Relaxed point defects in WSb2O6 (P-1)

Each is one defect in a periodic cell, named by the atoms that it adds and removes. Nearby atoms may have rearranged, and its site needn't be the most stable one. Unless it was free, the lattice is the bulk crystal's, which may come from another functional.

W in place of one O atom (O47Sb16W9, charge -4), loosely relaxed in r2SCAN:
72
Lattice="-6.615 7.4343 0.0112 -3.3973 -3.0828 -9.1683 -8.326 -7.4691 0.1432" pbc="T T T"
W -9.121 -4.878 -9.085
W -9.682 -8.595 -9.049
W -12.856 -4.979 -8.963
W -8.759 -1.18 -9.042
W -16.63 -4.892 -8.925
O -5.126 -3.079 -8.752
O -10.586 -1.075 -8.757
O -7.298 -4.828 -8.66
O -9.31 -6.772 -8.647
O -12.601 -3.026 -8.629
O -8.435 0.642 -8.618
O -11.487 -8.557 -8.544
O -14.777 -4.81 -8.522
O -12.789 -0.56 -7.493
O -11.664 1.976 -7.416
O -9.635 -4.443 -7.305
O -8.357 -1.762 -7.328
O -15.84 -1.671 -7.285
O -5.553 -0.772 -7.342
O -8.883 2.932 -7.338
O -12.483 -5.359 -7.18
Sb -14.731 -2.937 -6.156
Sb -6.209 0.732 -6.197
Sb -10.521 0.964 -6.097
Sb -10.416 -3.094 -6.03
Sb -6.99 -2.601 -5.972
Sb -14.026 0.472 -5.995
Sb -9.766 4.311 -5.997
Sb -11.088 -6.411 -5.852
O -4.521 0.595 -5.152
O -6.99 -0.812 -5.09
O -12.158 0.369 -5.055
O -10.483 2.686 -5.083
O -8.053 4.182 -5.069
O -8.704 -3.065 -5.034
O -11.003 -4.652 -4.936
W -13.302 -1.56 -4.489
O -10.567 -7.464 -4.045
O -8.173 -5.885 -4.031
O -3.975 -2.322 -4.026
O -7.136 1.518 -4.021
O -6.494 -3.583 -3.92
O -9.695 0.058 -3.938
O -13.745 -3.611 -3.81
O -11.454 -2.198 -3.777
Sb -3.805 -0.528 -3.076
Sb -15.047 -0.422 -3.115
Sb -7.914 -0.07 -3.027
Sb -8.213 -4.289 -2.923
Sb -4.814 -3.847 -2.911
Sb -7.203 3.199 -2.944
Sb -11.241 -0.439 -2.687
Sb -12.187 -3.985 -2.578
O -2.492 -1.341 -1.802
O -8.49 1.5 -1.823
O -5.612 2.5 -1.803
O -6.689 -5.026 -1.698
O -5.338 -2.303 -1.718
O -9.498 -5.78 -1.612
O -9.862 -1.363 -1.637
O -12.712 -2.388 -1.529
O -8.978 3.761 -0.576
O -10.993 1.794 -0.456
O -3.522 1.797 -0.482
O -6.778 5.469 -0.488
O -5.653 0.042 -0.441
O -7.653 -1.934 -0.331
O -13.157 -0.002 -0.301
O -9.839 -3.662 -0.195
W -1.651 1.828 -0.035
W -9.166 1.869 0.022
W -8.624 5.536 -0.043

W in place of one O atom (O47Sb16W9, charge +3, atomic moments summing to 0.9 μB), loosely relaxed in r2SCAN:
72
Lattice="-6.615 7.4343 0.0112 -3.3973 -3.0828 -9.1683 -8.326 -7.4691 0.1432" pbc="T T T"
W -9.058 -4.738 -9.078
W -5.267 -1.366 -9.109
W -8.921 -1.062 -9.089
O -12.608 -3.086 -8.663
O -10.708 -1.015 -8.69
O -8.437 0.714 -8.717
W -9.806 -8.421 -8.65
O -14.816 -4.731 -8.601
O -7.307 -4.712 -8.59
O -5.135 -3.075 -8.596
O -9.207 -6.744 -8.5
O -11.575 -8.402 -8.432
O -13.12 -0.704 -7.499
O -5.647 -0.682 -7.453
O -8.944 3.024 -7.514
O -12.545 -5.53 -7.375
O -9.769 -4.442 -7.398
O -8.4 -1.686 -7.444
O -11.632 1.848 -7.425
O -15.787 -1.997 -7.264
Sb -6.299 0.773 -6.074
Sb -9.498 4.427 -6.089
Sb -11.192 -6.35 -5.951
Sb -10.51 -3.002 -6.04
Sb -7.083 -2.639 -5.962
Sb -13.609 0.57 -5.998
Sb -10.171 1.108 -6.04
Sb -14.339 -2.773 -5.868
O -11.8 0.301 -5.177
O -4.546 0.533 -5.153
O -7.762 4.127 -5.157
O -11.214 -4.606 -5.057
O -8.793 -3.106 -5.113
O -7.026 -0.825 -5.09
O -10.33 2.864 -5.081
O -14.368 -0.98 -5.035
O -9.567 -0.005 -4.06
O -6.525 -3.409 -3.951
O -11.352 -2.371 -3.986
O -3.839 -2.236 -3.952
O -7.153 1.46 -4.018
O -13.873 -3.662 -3.89
O -10.641 -7.266 -3.824
O -7.245 -6.099 -3.358
Sb -4.794 -3.712 -3.075
Sb -11.185 -0.653 -3.116
Sb -4.022 -0.426 -3.062
Sb -7.24 3.209 -3.058
Sb -7.85 -0.155 -3.037
Sb -12.168 -3.904 -2.879
Sb -8 -4.302 -2.67
Sb -9.14 -7.81 -2.599
W -12.584 1.328 -1.866
O -8.602 1.4 -1.756
O -5.79 2.472 -1.757
O -12.76 -2.325 -1.659
O -5.239 -2.313 -1.662
O -9.9 -1.338 -1.722
O -2.461 -1.109 -1.744
O -9.354 -6.091 -1.552
O -13.303 0.062 -0.558
O -11.062 1.673 -0.612
O -9.125 3.772 -0.575
O -6.887 5.475 -0.569
O -9.94 -3.746 -0.455
O -7.663 -2.081 -0.455
O -5.774 0.066 -0.484
O -3.574 1.69 -0.548
W -9.413 -2.081 -0.004
W -9.221 1.699 -0.012
W -8.609 5.39 0.015
W -13.14 -1.812 0.126

W in place of one Sb atom (O48Sb15W9, charge +3), loosely relaxed in r2SCAN:
72
Lattice="-6.615 7.4343 0.0112 -3.3973 -3.0828 -9.1683 -8.326 -7.4691 0.1432" pbc="T T T"
W -12.738 -1.432 -9.063
W -5.243 -1.44 -9.063
W -16.554 -4.87 -9.012
W -9.793 -8.513 -8.867
O -5.081 -3.142 -8.598
O -10.651 -1.083 -8.592
O -8.406 0.542 -8.608
O -7.326 -4.818 -8.549
O -12.597 -3.148 -8.479
O -11.537 -8.526 -8.363
O -9.281 -6.853 -8.447
O -14.822 -4.861 -8.44
O -8.213 -1.931 -7.48
O -9.811 -4.533 -7.287
O -5.741 -0.876 -7.266
O -13.048 -0.756 -7.298
O -11.73 1.823 -7.32
O -8.942 2.822 -7.345
O -12.634 -5.627 -7.184
O -15.885 -1.947 -7.21
Sb -5.949 0.996 -6.266
Sb -9.337 4.48 -6.247
Sb -10.447 -3.058 -6.115
Sb -13.556 0.838 -6.127
Sb -10.191 1.112 -6.114
Sb -14.314 -2.569 -5.951
W -7.208 -2.168 -5.995
Sb -11.028 -6.328 -5.939
O -5.891 -3.338 -5.514
O -8.585 -2.965 -5.116
O -4.411 0.555 -5.111
O -7.676 4.25 -5.133
O -11.091 -4.562 -4.97
O -14.425 -0.795 -5.008
O -7.028 -0.701 -5.026
O -11.894 0.632 -5.02
O -10.102 2.856 -5.046
O -3.797 -2.25 -3.981
O -7.271 1.597 -3.977
O -10.492 -7.43 -3.865
O -13.813 -3.621 -3.893
O -11.39 -2.191 -3.919
O -9.655 0.091 -3.902
O -8.07 -5.98 -3.811
Sb -4.872 -3.854 -3.765
Sb -7.247 3.373 -3.164
Sb -8.678 -7.751 -3.129
Sb -3.837 -0.511 -3.006
Sb -11.363 -0.42 -3.021
Sb -12.083 -3.788 -2.93
Sb -7.928 0.041 -2.922
Sb -8.407 -4.564 -2.485
O -5.832 2.436 -1.746
O -12.813 -2.398 -1.552
O -5.407 -2.375 -1.607
O -10.019 -1.355 -1.562
O -2.492 -1.311 -1.649
O -8.685 1.39 -1.613
O -9.384 -6.024 -1.519
O -6.774 -5.092 -1.497
O -3.522 1.624 -0.507
O -5.772 0 -0.429
O -9.1 3.645 -0.428
O -6.848 5.308 -0.41
O -9.913 -3.803 -0.286
O -7.73 -2.094 -0.304
O -13.285 -0.061 -0.262
O -11.08 1.618 -0.342
W -9.481 -2.049 0.036
W -5.65 -1.749 0.043
W -5.568 2.012 -0.026
W -8.61 5.322 -0.036
